Relaxed point defects in MgTe2Be2Se (P3m1)

Each is one defect in a periodic cell, named by the atoms that it adds and removes. Nearby atoms may have rearranged, and its site needn't be the most stable one. Unless it was free, the lattice is the bulk crystal's, which may come from another functional.

One interstitial H atom (Be54HMg27Se27Te54, charge +1), relaxed in r2SCAN+rVV10:
163
Lattice="12.1034 0 0 6.0517 10.4819 0 0 0 30.1741" pbc="T T T"
Te 4.031 0.01 2.767
Te 8.066 0.011 2.767
Te 12.1 0.01 2.766
Te 6.048 3.505 2.767
Te 10.084 3.505 2.765
Te 14.118 3.505 2.767
Te 8.065 6.999 2.766
Te 12.1 6.997 2.765
Te 16.137 6.999 2.766
Be 4.035 2.343 3.577
Be 8.069 2.345 3.575
Be 12.104 2.344 3.576
Be 6.053 5.837 3.579
Be 10.085 5.838 3.576
Be 14.122 5.839 3.576
Be 8.068 9.332 3.577
Be 12.103 9.33 3.576
Be 16.138 9.331 3.577
Te 4.036 2.352 6.037
Te 8.068 2.352 6.034
Te 12.102 2.353 6.036
Te 6.053 5.845 6.038
Te 10.086 5.848 6.036
Te 14.121 5.845 6.034
Te 8.068 9.34 6.037
Te 12.099 9.34 6.036
Te 16.136 9.341 6.036
Be 4.027 0.02 6.843
Be 8.06 0.02 6.835
Be 12.099 0.02 6.835
Be 6.048 3.513 6.842
Be 10.079 3.515 6.835
Be 14.118 3.513 6.837
Be 8.064 7.009 6.842
Be 12.101 7.007 6.838
Be 16.134 7.006 6.836
Te 4.017 0.011 9.309
Te 8.048 0.016 9.295
Te 12.087 0.015 9.298
Te 6.04 3.507 9.305
Te 10.071 3.511 9.296
Te 14.113 3.508 9.298
Te 8.057 7.005 9.307
Te 12.095 6.998 9.299
Te 16.128 6.997 9.296
Be 4.027 2.344 10.107
Be 8.06 2.346 10.104
Be 12.094 2.354 10.08
Be 6.045 5.84 10.106
Be 10.08 5.842 10.101
Be 14.115 5.839 10.105
Be 8.051 9.336 10.109
Be 12.091 9.329 10.101
Be 16.117 9.331 10.079
Te 12.096 2.375 12.544
Te 16.1 9.329 12.54
Te 4.031 2.346 12.575
Te 8.059 2.35 12.57
Te 6.048 5.844 12.573
Te 10.085 5.845 12.567
Te 14.119 5.841 12.571
Te 8.044 9.344 12.594
Te 12.087 9.329 12.564
Be 12.05 0.037 13.262
Be 4.023 0.013 13.37
Be 8.037 0.018 13.368
Be 6.043 3.512 13.387
Be 10.071 3.513 13.364
Be 14.12 3.512 13.378
Be 8.065 7 13.364
Be 12.1 7 13.382
Be 16.132 7.003 13.376
Te 11.83 0.172 15.745
Te 4.051 0.026 15.838
Te 7.999 0.023 15.833
Te 2.039 3.52 15.841
Te 6.044 3.514 15.849
Te 10.08 3.475 15.835
Te 8.096 6.927 15.838
Te 12.115 6.992 15.844
Te 16.146 7.017 15.838
H 6.921 9.403 16.154
Be 8.047 2.342 16.685
Be 4.042 2.358 16.697
Be 12.151 2.452 16.729
Be 6.04 5.833 16.694
Be 10.149 5.806 16.697
Be 14.137 5.849 16.678
Be 12.097 9.314 16.685
Be 15.996 9.318 16.684
Be 8.45 9.108 16.819
Te 4.049 2.34 19.131
Te 8.078 2.342 19.122
Te 12.126 2.349 19.137
Te 6.064 5.836 19.126
Te 10.11 5.823 19.129
Te 14.139 5.838 19.118
Te 12.121 9.326 19.126
Te 16.145 9.33 19.109
Te 8.108 9.311 19.156
Be 12.1 0.013 19.945
Be 4.071 0.017 19.99
Be 8.077 0.014 19.968
Be 2.042 3.513 19.977
Be 6.062 3.503 19.97
Be 10.089 3.495 19.973
Be 4.045 6.994 19.967
Be 8.084 6.965 19.985
Be 12.122 6.994 19.972
Se 4.051 0.007 22.196
Se 8.081 0.006 22.179
Se 2.03 3.502 22.187
Se 6.062 3.499 22.182
Se 10.1 3.487 22.183
Se 4.045 6.997 22.179
Se 8.084 6.978 22.192
Se 12.114 6.991 22.184
Se 6.072 10.476 22.157
Mg 4.048 2.34 23.15
Mg 8.077 2.334 23.144
Mg 12.122 2.323 23.137
Mg 6.057 5.827 23.145
Mg 10.106 5.816 23.147
Mg 14.134 5.833 23.143
Mg 8.086 9.314 23.143
Mg 12.122 9.319 23.147
Mg 16.154 9.327 23.136
Se 4.053 2.338 25.685
Se 8.086 2.337 25.68
Se 12.123 2.331 25.673
Se 6.068 5.832 25.681
Se 10.105 5.827 25.682
Se 14.139 5.831 25.679
Se 8.086 9.323 25.678
Se 12.122 9.324 25.682
Se 16.156 9.327 25.673
Mg 2.037 1.171 26.647
Mg 6.071 1.172 26.649
Mg 10.104 1.173 26.645
Mg 8.085 4.667 26.647
Mg 12.125 4.661 26.645
Mg 6.068 8.163 26.647
Mg 10.105 8.158 26.646
Mg 14.141 8.161 26.646
Mg 4.053 4.668 26.65
Se 2.022 1.174 29.192
Se 6.056 1.175 29.194
Se 10.09 1.175 29.191
Se 4.039 4.67 29.195
Se 8.072 4.669 29.193
Se 12.108 4.666 29.191
Se 6.054 8.165 29.192
Se 10.09 8.162 29.191
Se 14.125 8.163 29.191
Mg 4.039 0.01 30.154
Mg 8.074 0.01 30.155
Mg 12.108 0.013 30.154
Mg 2.022 3.504 30.155
Mg 6.056 3.505 30.156
Mg 10.09 3.505 30.153
Mg 8.072 7 30.153
Mg 12.108 6.997 30.151
Mg 16.142 7 30.155

One interstitial H atom (Be54HMg27Se27Te54, charge -1), loosely relaxed in r2SCAN+rVV10:
163
Lattice="12.1034 0 0 6.0517 10.4819 0 0 0 30.1741" pbc="T T T"
Mg 4.029 0.408 0.033
Mg 2.368 3.286 0.032
Mg 5.696 3.289 0.02
H 4.029 2.327 0.493
Te 8.056 0.001 2.773
Te 6.048 3.491 2.811
Te 10.08 3.491 2.782
Te 14.107 3.49 2.823
Te 4.03 6.975 2.773
Te 8.063 6.985 2.781
Te 12.097 6.985 2.782
Te 6.05 10.48 2.772
Te 10.077 10.471 2.822
Be 4.032 2.328 3.62
Be 8.066 2.34 3.593
Be 12.097 2.336 3.595
Be 6.06 5.815 3.593
Be 10.084 5.824 3.59
Be 14.11 5.817 3.593
Be 8.072 9.311 3.595
Be 12.093 9.313 3.594
Be 16.134 9.316 3.575
Te 4.036 2.331 6.084
Te 8.07 2.329 6.063
Te 12.103 2.331 6.064
Te 6.051 5.827 6.063
Te 10.089 5.824 6.06
Te 14.12 5.825 6.063
Te 8.067 9.316 6.065
Te 12.105 9.319 6.064
Te 16.139 9.319 6.05
Be 2.015 3.492 6.87
Be 6.049 3.493 6.87
Be 10.082 3.491 6.866
Be 8.066 6.985 6.866
Be 12.102 6.987 6.866
Be 16.133 6.988 6.863
Be 10.082 10.48 6.869
Be 14.119 10.479 6.864
Be 18.151 10.48 6.864
Te 6.049 3.491 9.33
Te 10.083 3.492 9.328
Te 14.116 3.491 9.33
Te 8.066 6.985 9.328
Te 12.1 6.985 9.327
Te 16.134 6.985 9.325
Te 10.082 10.478 9.329
Te 14.117 10.478 9.326
Te 18.151 10.478 9.326
Be 4.034 2.329 10.137
Be 8.069 2.329 10.134
Be 12.103 2.329 10.135
Be 6.052 5.824 10.135
Be 10.087 5.824 10.135
Be 14.12 5.823 10.135
Be 8.069 9.317 10.135
Be 12.103 9.317 10.135
Be 16.138 9.317 10.134
Te 4.039 2.332 12.594
Te 8.073 2.33 12.59
Te 12.105 2.329 12.59
Te 6.054 5.824 12.59
Te 10.087 5.824 12.59
Te 14.124 5.825 12.591
Te 8.071 9.319 12.59
Te 12.106 9.319 12.59
Te 16.139 9.319 12.59
Be 8.067 -0.001 13.408
Be 6.053 3.493 13.409
Be 10.085 3.492 13.406
Be 14.118 3.492 13.406
Be 4.034 6.987 13.406
Be 8.066 6.987 13.406
Be 12.102 6.986 13.403
Be 6.05 10.479 13.407
Be 10.085 10.48 13.407
Te 6.049 3.491 15.862
Te 10.081 3.49 15.858
Te 14.114 3.492 15.859
Te 8.065 6.983 15.858
Te 12.099 6.984 15.855
Te 16.132 6.983 15.859
Te 10.082 10.475 15.86
Te 14.117 10.476 15.861
Te 18.15 10.479 15.86
Be 4.032 2.328 16.671
Be 8.07 2.327 16.678
Be 12.1 2.329 16.678
Be 6.051 5.825 16.678
Be 10.086 5.822 16.673
Be 14.118 5.824 16.679
Be 8.066 9.314 16.677
Be 12.104 9.314 16.678
Be 16.138 9.315 16.68
Te 4.036 2.33 19.115
Te 8.073 2.33 19.125
Te 12.101 2.329 19.125
Te 6.054 5.826 19.125
Te 10.088 5.825 19.114
Te 14.121 5.826 19.127
Te 8.068 9.316 19.124
Te 12.106 9.317 19.125
Te 16.139 9.318 19.128
Be 6.051 3.492 19.955
Be 10.083 3.505 19.968
Be 14.115 3.492 19.954
Be 4.033 6.987 19.97
Be 8.077 6.98 19.968
Be 12.091 6.981 19.966
Be 10.082 10.477 19.955
Be 14.119 10.48 19.971
Be 18.152 10.479 19.972
Se 6.05 3.49 22.167
Se 10.079 3.528 22.185
Se 14.102 3.492 22.166
Se 8.096 6.962 22.185
Se 12.064 6.963 22.183
Se 16.132 6.983 22.19
Se 10.078 10.463 22.166
Se 14.115 10.477 22.191
Se 18.147 10.476 22.191
Mg 4.024 2.321 23.078
Mg 8.076 2.338 23.123
Mg 12.082 2.336 23.127
Mg 6.064 5.822 23.122
Mg 14.098 5.824 23.12
Mg 8.065 9.293 23.127
Mg 12.094 9.294 23.122
Mg 16.131 9.312 23.158
Mg 10.082 5.82 23.275
Se 4.021 2.319 25.598
Se 8.089 2.362 25.649
Se 6.09 5.824 25.648
Se 14.067 5.826 25.646
Se 12.08 9.267 25.647
Se 12.063 2.359 25.655
Se 8.074 9.266 25.655
Se 16.129 9.312 25.698
Se 10.08 5.82 25.832
Mg 1.986 1.146 26.522
Mg 6.063 1.148 26.512
Mg 4.026 4.674 26.509
Mg 10.075 1.167 26.667
Mg 6.048 8.141 26.667
Mg 14.107 8.144 26.665
Mg 8.037 4.64 26.781
Mg 12.125 4.639 26.783
Mg 10.08 8.182 26.784
Se 1.903 1.099 29.018
Se 6.148 1.098 29.004
Se 4.025 4.776 29.001
Se 10.072 1.164 29.211
Se 6.046 8.138 29.21
Se 14.09 8.133 29.208
Se 7.932 4.578 29.325
Se 12.227 4.566 29.326
Se 10.069 8.308 29.326
Mg 10.078 3.518 30.146
Mg 8.088 6.967 30.145
Mg 12.05 6.957 30.143
Mg 16.121 6.983 30.146
Mg 14.109 10.468 30.145
Mg 18.141 10.472 30.147

One interstitial H atom (Be54HMg27Se27Te54, atomic moments summing to 0.6 μB), loosely relaxed in r2SCAN+rVV10:
163
Lattice="12.1034 0 0 6.0517 10.4819 0 0 0 30.1741" pbc="T T T"
Te 4.034 0.009 2.771
Te 8.068 0.01 2.769
Te 12.101 0.011 2.77
Te 6.051 3.504 2.771
Te 10.086 3.505 2.769
Te 14.12 3.504 2.773
Te 8.068 6.999 2.771
Te 12.102 6.997 2.769
Te 16.139 6.998 2.771
Be 4.038 2.342 3.588
Be 8.072 2.344 3.585
Be 12.106 2.344 3.588
Be 6.056 5.837 3.589
Be 10.087 5.838 3.587
Be 14.124 5.838 3.585
Be 8.07 9.333 3.587
Be 12.106 9.33 3.587
Be 16.14 9.331 3.588
Te 4.04 2.348 6.044
Te 8.07 2.351 6.04
Te 12.106 2.352 6.044
Te 6.057 5.845 6.045
Te 10.087 5.849 6.044
Te 14.125 5.844 6.039
Te 8.07 9.34 6.043
Te 12.102 9.342 6.044
Te 16.14 9.339 6.043
Be 10.081 3.515 6.848
Be 4.028 0.017 6.864
Be 8.064 0.02 6.851
Be 12.102 0.018 6.857
Be 6.051 3.512 6.858
Be 14.123 3.512 6.85
Be 8.067 7.011 6.863
Be 12.104 7.007 6.852
Be 16.137 7.003 6.851
Te 4.016 0.009 9.321
Te 8.047 0.017 9.302
Te 12.087 0.016 9.31
Te 6.043 3.505 9.313
Te 10.07 3.515 9.298
Te 14.116 3.508 9.301
Te 8.06 7.009 9.32
Te 12.095 6.998 9.304
Te 16.129 6.992 9.303
Be 4.029 2.342 10.125
Be 8.064 2.347 10.124
Be 12.093 2.362 10.094
Be 6.05 5.839 10.125
Be 10.081 5.844 10.122
Be 14.115 5.837 10.12
Be 12.092 9.328 10.12
Be 16.114 9.327 10.092
Be 8.051 9.339 10.154
Te 12.092 2.386 12.536
Te 16.09 9.319 12.533
Te 4.03 2.338 12.58
Te 8.062 2.347 12.579
Te 6.05 5.838 12.58
Te 14.12 5.837 12.574
Te 10.078 5.855 12.573
Te 12.083 9.329 12.571
Te 8.033 9.352 12.623
Be 12.012 0.057 13.303
Be 4.021 0.005 13.403
Be 8.039 0.01 13.383
Be 6.04 3.506 13.396
Be 10.072 3.525 13.381
Be 14.117 3.505 13.384
Be 8.06 7.006 13.4
Be 12.099 6.999 13.391
Be 16.132 6.998 13.384
Te 11.685 0.232 15.674
Te 8.005 0.01 15.838
Te 2.01 3.48 15.838
Te 10.055 3.543 15.838
Te 8.093 6.926 15.847
Te 12.108 6.987 15.844
Te 16.14 6.998 15.836
Te 4.091 0 15.851
Te 6.03 3.506 15.851
H 7.249 9.763 16.272
Be 14.131 5.82 16.65
Be 4.032 2.322 16.677
Be 8.054 2.345 16.658
Be 12.063 2.411 16.657
Be 6.056 5.833 16.677
Be 10.1 5.824 16.672
Be 12.108 9.318 16.669
Be 16.033 9.321 16.654
Be 8.394 9.131 16.78
Te 4.045 2.323 19.122
Te 8.079 2.335 19.107
Te 12.121 2.328 19.097
Te 6.07 5.83 19.122
Te 10.108 5.818 19.125
Te 14.139 5.825 19.103
Te 12.129 9.319 19.121
Te 16.156 9.322 19.094
Te 8.13 9.289 19.16
Be 8.089 0.002 19.948
Be 2.029 3.495 19.944
Be 6.057 3.495 19.949
Be 10.101 3.484 19.948
Be 4.046 6.99 19.942
Be 6.08 10.472 19.909
Be 8.092 6.971 19.987
Be 12.121 6.986 19.952
Be 10.117 10.474 19.986
Se 6.075 10.471 22.144
Se 4.061 0.005 22.207
Se 8.087 0.002 22.174
Se 2.024 3.494 22.171
Se 6.058 3.494 22.176
Se 10.1 3.482 22.174
Se 4.042 6.99 22.169
Se 8.083 6.964 22.207
Se 12.112 6.988 22.178
Mg 4.042 2.34 23.136
Mg 8.076 2.332 23.124
Mg 12.119 2.314 23.112
Mg 6.05 5.82 23.136
Mg 10.11 5.807 23.138
Mg 14.132 5.825 23.121
Mg 8.087 9.309 23.119
Mg 12.131 9.315 23.137
Mg 16.161 9.323 23.112
Se 4.043 2.34 25.683
Se 8.078 2.337 25.673
Se 12.115 2.332 25.663
Se 6.058 5.83 25.682
Se 10.1 5.826 25.684
Se 14.132 5.831 25.67
Se 8.078 9.323 25.669
Se 12.118 9.323 25.683
Se 16.151 9.327 25.663
Mg 2.026 1.17 26.637
Mg 6.062 1.174 26.64
Mg 10.098 1.173 26.633
Mg 4.042 4.669 26.646
Mg 8.078 4.666 26.64
Mg 12.12 4.66 26.637
Mg 6.062 8.164 26.637
Mg 10.096 8.161 26.637
Mg 14.139 8.16 26.637
Se 2.02 1.174 29.191
Se 6.056 1.175 29.195
Se 10.09 1.174 29.189
Se 4.037 4.67 29.199
Se 8.073 4.669 29.194
Se 12.11 4.667 29.191
Se 6.056 8.164 29.191
Se 10.09 8.163 29.192
Se 14.127 8.162 29.191
Mg 12.109 6.998 30.149
Mg 4.038 0.011 30.153
Mg 8.074 0.011 30.152
Mg 12.107 0.011 30.153
Mg 2.022 3.502 30.156
Mg 6.056 3.505 30.155
Mg 10.092 3.504 30.151
Mg 4.041 7.001 30.155
Mg 8.073 7 30.153
